Relaxed point defects in NaNbO3 (R-3)

Each is one defect in a periodic cell, named by the atoms that it adds and removes. Nearby atoms may have rearranged, and its site needn't be the most stable one. Unless it was free, the lattice is the bulk crystal's, which may come from another functional.

One interstitial O atom (Na4Nb4O13), relaxed in r2SCAN with the lattice free:
21
Lattice="2.6883 4.6234 -0.0371 2.7293 -4.6469 0.0534 0.0235 -12.2576 -10.3421" pbc="T T T"
Nb 2.735 -13.819 -10.127
O 3.293 -12.211 -9.302
O 1.108 -10.456 -9.334
O 3.734 -9.479 -9.344
Na 2.665 -7.617 -8.331
Na 2.859 -10.649 -7.468
O 4.135 -8.406 -6.621
O 2.279 -6.325 -6.357
O 1.664 -8.985 -6.3
O 4.848 -7.425 -5.83
Nb 2.77 -4.73 -5.371
Nb 2.743 -7.786 -4.995
O 1.135 -4.406 -4.153
O 3.233 -6.107 -4.04
O 3.888 -3.459 -4.012
Na 2.71 -1.573 -3.089
Na 2.741 -4.653 -2.195
O 1.687 -2.807 -1.189
O 4.315 -1.816 -1.177
O 2.132 -0.073 -1.203
Nb 2.692 1.542 -0.399
